Relaxed structures: Im-3m Li(100) on I4/m Nb5Te4(110)

9 cells of Li(100) on 4 of Nb5Te4(110), with [02-1] along [1-1-1]; the film is strained by +3.0% and −3.7% in the plane and +0.4% along its normal. The learned potential PET-MAD placed the film on the substrate, for up to three pairs of terminations. DFT then relaxed up to 6 Å on each side of the interface, with the rest of the substrate held and the rest of the film rigid, and the same atoms of each slab alone.

The interface (Li63Nb40Te32), relaxed in r2SCAN+rVV10:
135
Lattice="-1.8423 7.309 0 -14.7385 0 0 0 0 38.4" pbc="T T F"
Te -12.896 1.659 7.033
Te -9.212 1.659 7.033
Te -5.527 1.659 7.033
Te -1.842 1.659 7.033
Nb -12.898 6.927 7.731
Nb -9.214 6.927 7.731
Nb -5.529 6.927 7.731
Nb -1.844 6.927 7.731
Te -14.739 4.812 7.796
Te -11.055 4.812 7.796
Te -7.37 4.812 7.796
Te -3.686 4.812 7.796
Nb -14.739 2.356 9.153
Nb -11.054 2.356 9.153
Nb -7.37 2.356 9.153
Nb -3.685 2.356 9.153
Nb -12.896 0.103 9.675
Nb -9.212 0.103 9.675
Nb -5.527 0.103 9.675
Nb -1.842 0.103 9.675
Nb -12.895 5.101 10.009
Nb -9.21 5.101 10.009
Nb -5.526 5.101 10.009
Nb -1.841 5.101 10.009
Te -12.896 2.594 11.311
Te -9.211 2.594 11.311
Te -5.527 2.594 11.311
Te -1.842 2.594 11.311
Nb -14.738 0.502 11.817
Nb -11.054 0.502 11.817
Nb -7.369 0.502 11.817
Nb -3.685 0.502 11.817
Te -14.739 5.667 12.097
Te -11.054 5.667 12.097
Te -7.369 5.667 12.097
Te -3.685 5.667 12.097
Te -14.738 1.642 14.348
Te -11.054 1.642 14.348
Te -7.369 1.642 14.348
Te -3.685 1.642 14.348
Nb -14.738 6.807 14.628
Nb -11.054 6.807 14.628
Nb -7.369 6.807 14.628
Nb -3.685 6.807 14.628
Te -1.85 4.77 15.234
Te -9.213 4.782 15.268
Te -12.875 4.803 15.477
Te -5.528 4.807 15.479
Nb -12.86 2.123 16.395
Nb -5.484 2.134 16.401
Nb -9.247 2.204 16.402
Nb -1.883 2.214 16.402
Nb -7.385 0.025 16.776
Nb -0.038 0.02 16.776
Nb -12.858 7.306 16.914
Nb -5.482 7.302 16.929
Nb -14.947 5.243 17.51
Nb -3.486 5.159 17.538
Nb -10.838 5.183 17.583
Nb -7.559 5.248 17.571
Te -14.73 2.612 18.489
Te -7.379 2.578 18.506
Te -11.045 2.363 18.646
Te -3.651 2.355 18.681
Nb -13.208 0.342 19.009
Nb -8.955 0.346 18.972
Nb -5.746 0.325 18.965
Nb -1.538 0.352 19.021
Te -12.89 5.819 19.538
Te -5.494 5.762 19.634
Te -1.851 5.422 19.93
Te -9.196 5.527 20.083
Li -5.691 3.172 20.657
Li -11.409 3.956 20.772
Li -11.125 1.097 21.145
Li -2.338 2.974 21.075
Li -3.686 0.626 21.194
Li -14.154 2.45 21.252
Li -7.318 0.782 21.46
Li -14.326 5.841 21.712
Li -2.196 7.239 21.778
Li -8.852 3.181 22.162
Li -7.433 5.996 22.243
Li -11.3 6.469 22.331
Li -4.351 5.285 22.56
Li -5.191 2.027 23.155
Li -1.232 4.433 23.327
Li -13.057 0.76 23.427
Li -1.934 1.403 23.401
Li -12.438 3.645 23.407
Li -10.424 1.599 24.277
Li -7.477 0.782 24.55
Li -6.818 4.041 24.569
Li -10.009 4.943 24.593
Li -13.641 5.822 24.744
Li -5.913 7.154 24.707
Li -3.368 3.385 24.872
Li -2.417 6.55 24.857
Li -14.591 2.533 24.979
Li -13.159 0.445 26.513
Li -1.9 1.257 26.513
Li -5.38 2.069 26.513
Li -8.86 2.881 26.513
Li -12.34 3.693 26.513
Li -15.82 4.505 26.513
Li -4.561 5.317 26.513
Li -8.041 6.129 26.513
Li -11.521 6.941 26.513
Li -4.049 0.042 28.204
Li -7.529 0.854 28.204
Li -11.009 1.666 28.204
Li -14.489 2.478 28.204
Li -3.23 3.29 28.204
Li -6.71 4.102 28.204
Li -10.19 4.914 28.204
Li -13.67 5.726 28.204
Li -2.412 6.539 28.204
Li -13.155 0.452 29.886
Li -1.897 1.264 29.886
Li -5.377 2.076 29.886
Li -8.856 2.888 29.886
Li -12.336 3.7 29.886
Li -15.816 4.512 29.886
Li -4.558 5.324 29.886
Li -8.038 6.136 29.886
Li -11.518 6.949 29.886
Li -4.045 0.045 31.742
Li -7.525 0.857 31.742
Li -11.005 1.669 31.742
Li -14.485 2.481 31.742
Li -3.226 3.293 31.742
Li -6.706 4.105 31.742
Li -10.186 4.917 31.742
Li -13.666 5.729 31.742
Li -2.408 6.542 31.742

The strained slab of Im-3m Li(100) alone (Li63), relaxed in r2SCAN+rVV10:
63
Lattice="-1.8423 7.309 0 -14.7385 0 0 0 0 24" pbc="T T F"
Li -7.451 0.765 6.67
Li -10.931 1.577 6.67
Li -14.411 2.389 6.67
Li -3.152 3.201 6.67
Li -6.632 4.013 6.67
Li -10.112 4.825 6.67
Li -13.592 5.638 6.67
Li -2.333 6.45 6.67
Li -5.813 7.262 6.67
Li -13.081 0.358 8.575
Li -1.822 1.17 8.575
Li -5.302 1.982 8.575
Li -8.782 2.794 8.575
Li -12.262 3.606 8.575
Li -15.742 4.418 8.575
Li -4.484 5.23 8.575
Li -7.963 6.043 8.575
Li -11.443 6.855 8.575
Li -7.453 0.762 10.322
Li -10.933 1.574 10.322
Li -14.413 2.386 10.322
Li -3.154 3.198 10.322
Li -6.634 4.01 10.322
Li -10.114 4.822 10.322
Li -13.594 5.635 10.322
Li -2.335 6.447 10.322
Li -5.815 7.259 10.322
Li -13.083 0.354 12.001
Li -1.825 1.166 12.001
Li -5.305 1.978 12.001
Li -8.784 2.79 12.001
Li -12.264 3.602 12.001
Li -15.744 4.414 12.001
Li -4.486 5.226 12.001
Li -7.966 6.038 12.001
Li -11.446 6.851 12.001
Li -7.453 0.763 13.692
Li -10.933 1.575 13.692
Li -14.413 2.387 13.692
Li -3.155 3.199 13.692
Li -6.635 4.011 13.692
Li -10.114 4.824 13.692
Li -13.594 5.636 13.692
Li -2.336 6.448 13.692
Li -5.816 7.26 13.692
Li -13.079 0.361 15.374
Li -1.821 1.173 15.374
Li -5.301 1.985 15.374
Li -8.781 2.797 15.374
Li -12.261 3.609 15.374
Li -15.741 4.421 15.374
Li -4.482 5.233 15.374
Li -7.962 6.045 15.374
Li -11.442 6.858 15.374
Li -7.449 0.766 17.23
Li -10.929 1.578 17.23
Li -14.409 2.39 17.23
Li -3.151 3.202 17.23
Li -6.63 4.014 17.23
Li -10.11 4.826 17.23
Li -13.59 5.638 17.23
Li -2.332 6.451 17.23
Li -5.812 7.263 17.23
